Relaxed structures: I41/amd ZrSiO4(100) on Pbcn MgTe2O5(110)

2 cells of ZrSiO4(100) on 1 of MgTe2O5(110), with [001] along [001]; the film is strained by −0.8% and −3.0% in the plane and +1.1% along its normal. The learned potential PET-MAD placed the film on the substrate, for up to three pairs of terminations. DFT then relaxed up to 6 Å on each side of the interface, with the rest of the substrate held and the rest of the film rigid, and the same atoms of each slab alone.

The interface (16 Mg, 176 O, 24 Si, 32 Te and 24 Zr atoms), relaxed in r2SCAN+rVV10:
272
Lattice="5.9394 0 0 0 12.8125 0 0 0 57.6" pbc="T T F"
O 4.38 5.747 6.723
O 4.528 12.153 6.725
O 5.033 2.162 6.759
O 3.872 8.57 6.759
Mg 4.424 3.891 7.323
Mg 4.486 10.297 7.324
Te 5.604 0.608 7.562
Te 3.306 7.014 7.564
O 2.667 3.514 8.126
O 0.304 9.923 8.127
O 5.152 4.279 9.146
O 3.75 10.682 9.144
O 4.622 0.672 9.267
O 4.297 7.09 9.264
Te 0.034 5.898 9.612
Te 2.935 12.303 9.611
Te 2.901 3.342 9.944
Te 0.069 9.751 9.945
O 1.518 1.948 10.166
O 1.449 8.354 10.168
O 1.12 11.24 10.449
O 1.851 4.83 10.451
O 5.618 5.855 11.446
O 3.293 12.257 11.445
Te 0.036 2.204 11.488
Te 2.933 8.611 11.488
O 0.307 0.555 12.308
O 2.661 6.961 12.307
Mg 1.485 5.295 12.428
Mg 1.485 11.702 12.428
O 1.09 3.225 12.682
O 1.88 9.631 12.682
O 4.059 1.948 12.847
O 4.85 8.354 12.847
Mg 4.455 6.284 13.101
Mg 4.455 12.69 13.101
O 3.265 4.608 13.26
O 5.644 11.014 13.26
Te 3.004 2.942 14.029
O 0.295 5.761 14.046
Te 5.905 9.349 14.029
O 2.674 12.167 14.046
O 4.85 0.397 15.122
O 4.059 6.804 15.122
O 4.455 3.219 15.38
O 4.455 9.625 15.38
Te 5.905 1.86 15.616
Te 3.004 8.267 15.616
Te 0.035 5.653 15.877
Te 2.935 12.06 15.877
O 1.485 4.295 16.113
O 1.485 10.701 16.113
O 1.88 0.71 16.371
O 1.09 7.117 16.371
O 5.644 1.753 17.447
O 3.265 8.159 17.447
Te 2.935 4.572 17.464
Te 0.035 10.978 17.464
O 2.674 2.906 18.233
O 0.295 9.312 18.233
Mg 1.485 1.23 18.391
Mg 1.485 7.636 18.391
O 1.88 5.566 18.645
O 1.09 11.972 18.645
O 4.85 4.289 18.811
O 4.059 10.695 18.811
Mg 4.455 2.218 19.065
Mg 4.455 8.625 19.065
O 3.265 0.542 19.223
O 5.644 6.949 19.223
O 0.295 1.695 20.009
Te 5.905 5.283 19.992
O 2.674 8.102 20.009
Te 3.004 11.69 19.992
O 4.059 2.738 21.085
O 4.85 9.145 21.085
O 4.455 5.56 21.343
O 4.455 11.966 21.343
Te 3.004 4.202 21.579
Te 5.905 10.608 21.579
Te 0.035 1.588 21.84
Te 2.935 7.994 21.84
O 1.485 0.23 22.076
O 1.485 6.636 22.076
O 1.09 3.051 22.334
O 1.88 9.457 22.334
Te 2.935 0.506 23.427
O 3.265 4.094 23.41
Te 0.035 6.913 23.427
O 5.644 10.5 23.41
O 0.295 5.247 24.196
O 2.674 11.653 24.196
Mg 1.485 3.571 24.354
Mg 1.485 9.977 24.354
O 1.88 1.501 24.609
O 1.09 7.907 24.609
O 4.85 0.224 24.774
O 4.059 6.63 24.774
Mg 4.422 4.546 25.006
Mg 4.479 10.945 24.987
O 5.618 2.906 25.122
O 3.281 9.281 25.125
Te 5.852 1.269 25.969
Te 3.012 7.651 25.951
O 0.305 10.318 26.033
O 2.59 4.017 26.115
O 4.06 11.435 26.895
O 4.764 5.057 26.989
O 4.354 1.552 27.188
O 4.495 7.917 27.274
Te 3.008 0.07 27.493
Te 5.839 6.53 27.521
Te 3.102 3.986 27.91
Te 5.885 10.468 27.858
O 0.998 11.947 28.193
O 1.477 9.051 28.345
O 1.482 2.603 28.433
O 2.168 5.491 28.505
O 3.685 12.634 29.163
O 5.523 6.303 29.3
Te 0.487 2.396 30.033
Te 2.528 9.087 29.952
Mg 1.222 5.845 30.239
O 1.566 7.733 30.847
O 1.684 10.55 30.815
O 1.188 3.942 30.892
Mg 2.976 12.32 30.85
O 1.532 1.125 30.951
O 4.692 4.161 31.792
O 3.895 7.676 31.804
O 4.616 10.763 31.778
O 3.937 0.997 31.856
O 2.471 5.468 32.746
O 0.186 6.325 32.708
Si 3.594 4.292 32.936
Si 5.014 7.51 32.925
O 2.512 11.899 32.899
Zr 0.529 4.28 33.026
Zr 2.12 7.507 33.024
Zr 0.605 10.683 32.975
Si 3.623 10.689 33.043
Si 4.993 1.031 33.054
Zr 2.059 1.15 33.122
O 0.131 2.25 33.071
O 0.179 8.69 33.079
O 0.192 12.694 33.075
O 2.488 3.122 33.152
O 2.511 9.527 33.185
O 4.579 4.41 34.241
O 4.046 7.372 34.237
O 3.983 1.055 34.315
O 4.639 10.734 34.278
O 0.988 4.346 35.111
O 1.667 7.423 35.107
O 1.01 10.735 35.1
O 1.645 1.069 35.154
O 3.116 3.1 36.321
Si 2.035 4.298 36.343
Zr 5.011 4.302 36.343
Si 0.634 7.483 36.348
Zr 3.598 7.484 36.338
O 5.495 8.684 36.32
O 3.127 9.493 36.326
Si 2.044 10.692 36.338
Si 0.603 1.089 36.379
Zr 3.569 1.084 36.381
O 5.473 2.29 36.355
O 3.131 5.48 36.379
O 5.476 6.303 36.394
Zr 5.036 10.696 36.356
O 3.135 11.879 36.363
O 5.465 12.712 36.399
O 1.664 1.084 37.582
O 1.013 4.289 37.582
O 1.664 7.49 37.582
O 1.013 10.696 37.582
O 3.983 1.086 38.456
O 4.634 4.288 38.456
O 3.983 7.492 38.456
O 4.634 10.694 38.456
Zr 2.068 1.085 39.688
Si 5.021 1.085 39.688
O 0.172 2.272 39.688
O 2.503 3.103 39.687
Zr 0.61 4.288 39.688
Si 3.596 4.288 39.688
O 2.506 5.475 39.688
O 0.172 6.304 39.688
Zr 2.068 7.491 39.688
Si 5.021 7.492 39.688
O 0.172 8.678 39.688
O 2.503 9.509 39.687
Zr 0.61 10.694 39.688
Si 3.596 10.694 39.688
O 2.506 11.881 39.688
O 0.172 12.711 39.688
O 3.983 1.086 40.92
O 4.634 4.287 40.92
O 3.983 7.492 40.92
O 4.634 10.694 40.92
O 1.664 1.084 41.794
O 1.013 4.289 41.794
O 1.664 7.491 41.794
O 1.013 10.695 41.794
Si 0.626 1.085 43.026
Zr 3.579 1.085 43.026
O 5.476 2.272 43.026
O 3.141 3.101 43.026
Si 2.051 4.288 43.026
Zr 5.038 4.288 43.026
O 3.142 5.475 43.026
O 5.473 6.306 43.025
Si 0.626 7.491 43.026
Zr 3.579 7.491 43.026
O 5.476 8.678 43.026
O 3.141 9.508 43.026
Si 2.051 10.695 43.026
Zr 5.038 10.694 43.026
O 3.142 11.882 43.026
O 5.473 12.712 43.025
O 1.664 1.084 44.258
O 1.013 4.289 44.258
O 1.664 7.49 44.258
O 1.013 10.696 44.258
O 3.983 1.086 45.132
O 4.634 4.288 45.132
O 3.983 7.492 45.132
O 4.634 10.694 45.132
Zr 2.048 1.085 46.369
Si 5.016 1.084 46.359
O 0.158 2.278 46.357
O 2.518 3.095 46.356
Zr 0.63 4.288 46.369
Si 3.6 4.287 46.359
O 2.519 5.48 46.356
O 0.159 6.298 46.356
Zr 2.048 7.491 46.369
Si 5.016 7.491 46.359
O 0.158 8.685 46.357
O 2.518 9.501 46.356
Zr 0.63 10.694 46.369
Si 3.6 10.694 46.359
O 2.519 11.887 46.356
O 0.159 12.704 46.356
O 3.965 1.083 47.588
O 4.65 4.289 47.588
O 3.965 7.489 47.588
O 4.65 10.695 47.588
O 1.597 1.083 48.449
O 1.081 4.288 48.448
O 1.597 7.489 48.449
O 1.081 10.695 48.448
Zr 3.517 1.083 49.633
Zr 5.098 4.287 49.632
Zr 3.517 7.489 49.633
Zr 5.098 10.693 49.632
Si 0.658 1.083 49.809
O 5.445 2.246 49.821
O 3.172 3.124 49.823
Si 2.019 4.287 49.81
O 3.171 5.45 49.824
O 5.444 6.327 49.825
Si 0.658 7.489 49.809
O 5.445 8.652 49.821
O 3.172 9.531 49.823
Si 2.019 10.693 49.81
O 3.171 11.856 49.824
O 5.444 12.734 49.825
O 1.838 1.085 50.881
O 0.838 4.287 50.88
O 1.838 7.491 50.881
O 0.838 10.693 50.88

The strained slab of I41/amd ZrSiO4(100) alone (96 O, 24 Si and 24 Zr atoms), relaxed in r2SCAN+rVV10:
144
Lattice="5.9394 0 0 0 12.8125 0 0 0 33.6" pbc="T T F"
O 3.804 1.081 7.28
O 4.811 4.284 7.28
O 3.804 7.487 7.28
O 4.811 10.691 7.28
Si 4.99 1.081 8.348
O 0.205 2.242 8.334
O 2.471 3.124 8.334
Si 3.625 4.284 8.348
O 2.471 5.445 8.335
O 0.205 6.327 8.335
Si 4.99 7.487 8.348
O 0.205 8.648 8.334
O 2.471 9.53 8.334
Si 3.625 10.691 8.348
O 2.471 11.851 8.335
O 0.205 12.733 8.335
Zr 2.125 1.081 8.522
Zr 0.551 4.284 8.521
Zr 2.125 7.487 8.522
Zr 0.551 10.691 8.521
O 4.053 1.082 9.708
O 4.562 4.284 9.708
O 4.053 7.488 9.708
O 4.562 10.69 9.708
O 1.683 1.082 10.569
O 0.993 4.284 10.568
O 1.683 7.488 10.569
O 0.993 10.691 10.568
Si 0.63 1.081 11.798
Zr 3.601 1.082 11.791
O 5.489 2.276 11.799
O 3.127 3.09 11.799
Si 2.046 4.285 11.798
Zr 5.014 4.285 11.791
O 3.127 5.479 11.798
O 5.488 6.293 11.798
Si 0.63 7.488 11.798
Zr 3.601 7.488 11.791
O 5.489 8.682 11.799
O 3.127 9.496 11.799
Si 2.046 10.691 11.798
Zr 5.014 10.691 11.791
O 3.127 11.886 11.798
O 5.488 12.7 11.798
O 1.663 1.081 13.025
O 1.012 4.286 13.025
O 1.663 7.487 13.025
O 1.012 10.692 13.025
O 3.982 1.083 13.899
O 4.633 4.284 13.899
O 3.982 7.489 13.899
O 4.633 10.691 13.899
Zr 2.067 1.082 15.131
Si 5.021 1.082 15.131
O 0.172 2.269 15.131
O 2.503 3.1 15.13
Zr 0.609 4.285 15.131
Si 3.595 4.285 15.131
O 2.506 5.472 15.132
O 0.171 6.301 15.131
Zr 2.067 7.488 15.131
Si 5.021 7.488 15.131
O 0.172 8.675 15.131
O 2.503 9.506 15.13
Zr 0.609 10.691 15.131
Si 3.595 10.691 15.131
O 2.506 11.878 15.132
O 0.171 12.707 15.131
O 3.982 1.083 16.363
O 4.633 4.284 16.363
O 3.982 7.489 16.363
O 4.633 10.69 16.363
O 1.663 1.081 17.237
O 1.012 4.286 17.237
O 1.663 7.487 17.237
O 1.012 10.692 17.237
Si 0.625 1.082 18.469
Zr 3.579 1.082 18.469
O 5.475 2.268 18.47
O 3.141 3.098 18.469
Si 2.051 4.285 18.469
Zr 5.037 4.285 18.469
O 3.141 5.472 18.469
O 5.473 6.303 18.468
Si 0.625 7.488 18.469
Zr 3.579 7.488 18.469
O 5.475 8.675 18.47
O 3.141 9.504 18.469
Si 2.051 10.692 18.469
Zr 5.037 10.691 18.469
O 3.141 11.878 18.469
O 5.473 12.709 18.468
O 1.663 1.081 19.701
O 1.012 4.286 19.701
O 1.663 7.487 19.701
O 1.012 10.692 19.701
O 3.982 1.083 20.575
O 4.633 4.284 20.575
O 3.982 7.489 20.575
O 4.633 10.691 20.575
Zr 2.048 1.081 21.812
Si 5.016 1.081 21.802
O 0.158 2.275 21.8
O 2.518 3.092 21.799
Zr 0.629 4.285 21.812
Si 3.6 4.284 21.802
O 2.518 5.477 21.799
O 0.158 6.295 21.799
Zr 2.048 7.488 21.812
Si 5.016 7.487 21.802
O 0.158 8.681 21.8
O 2.518 9.498 21.799
Zr 0.629 10.691 21.812
Si 3.6 10.69 21.802
O 2.518 11.884 21.799
O 0.158 12.701 21.799
O 3.964 1.08 23.031
O 4.65 4.286 23.031
O 3.964 7.486 23.031
O 4.65 10.692 23.031
O 1.597 1.079 23.892
O 1.081 4.285 23.891
O 1.597 7.486 23.892
O 1.081 10.691 23.891
Zr 3.517 1.08 25.076
Zr 5.098 4.283 25.075
Zr 3.517 7.486 25.076
Zr 5.098 10.69 25.075
Si 0.657 1.079 25.253
O 5.445 2.243 25.264
O 3.172 3.121 25.266
Si 2.019 4.283 25.253
O 3.171 5.447 25.267
O 5.443 6.324 25.268
Si 0.657 7.486 25.253
O 5.445 8.649 25.264
O 3.172 9.528 25.266
Si 2.019 10.69 25.253
O 3.171 11.853 25.267
O 5.443 12.73 25.268
O 1.838 1.082 26.324
O 0.837 4.284 26.323
O 1.838 7.488 26.324
O 0.837 10.69 26.323
